Relaxed crystal structures

Cu2MgZrO4 (P2/m), relaxed in r2SCAN:
{"group": "P2/m", "cell": {"a": 5.463, "b": 3.241, "c": 5.98, "beta": 107.59}, "sites": [["Mg", "1a", 0, 0, 0], ["Zr", "1e", 0.5, 0.5, 0], ["Cu", "1f", 0, 0.5, 0.5], ["Cu", "1g", 0.5, 0, 0.5], ["O", "2m", 0.3952, 0, 0.1804], ["O", "2n", 0.8901, 0.5, 0.1792]]}

ZrSn2O6 (Pca21), relaxed in r2SCAN:
{"group": "Pca2_1", "cell": {"a": 5.733, "b": 14.469, "c": 5.241}, "sites": [["Zr", "4a", 0.9323, 0.9139, 0.25], ["Sn", "4a", 0.9174, 0.2545, 0.2327], ["Sn", "4a", 0.9153, 0.5818, 0.2341], ["O", "4a", 0.1463, 0.009, 0.4243], ["O", "4a", 0.1475, 0.8223, 0.0576], ["O", "4a", 0.1437, 0.3423, 0.4069], ["O", "4a", 0.1421, 0.1623, 0.0778], ["O", "4a", 0.1419, 0.6706, 0.4029], ["O", "4a", 0.1422, 0.4932, 0.0633]]}

ZrSn2O6 (Pmn21), relaxed in r2SCAN:
{"group": "Pmn2_1", "cell": {"a": 3.22, "b": 28.786, "c": 4.796}, "sites": [["Zr", "2a", 0, 0.957, -0.001], ["Zr", "2a", 0, 0.1289, 0], ["Sn", "2a", 0, 0.2952, 0.0034], ["Sn", "2a", 0, 0.459, 0.0035], ["Sn", "2a", 0, 0.6229, 0.0036], ["Sn", "2a", 0, 0.7868, 0.003], ["O", "2a", 0, 0.0104, 0.2978], ["O", "2a", 0, 0.9037, 0.696], ["O", "2a", 0, 0.1808, 0.3093], ["O", "2a", 0, 0.0756, 0.6979], ["O", "2a", 0, 0.3449, 0.3121], ["O", "2a", 0, 0.2453, 0.6963], ["O", "2a", 0, 0.5088, 0.3119], ["O", "2a", 0, 0.4093, 0.6951], ["O", "2a", 0, 0.6726, 0.3122], ["O", "2a", 0, 0.5731, 0.6952], ["O", "2a", 0, 0.8382, 0.3007], ["O", "2a", 0, 0.7371, 0.6946]]}
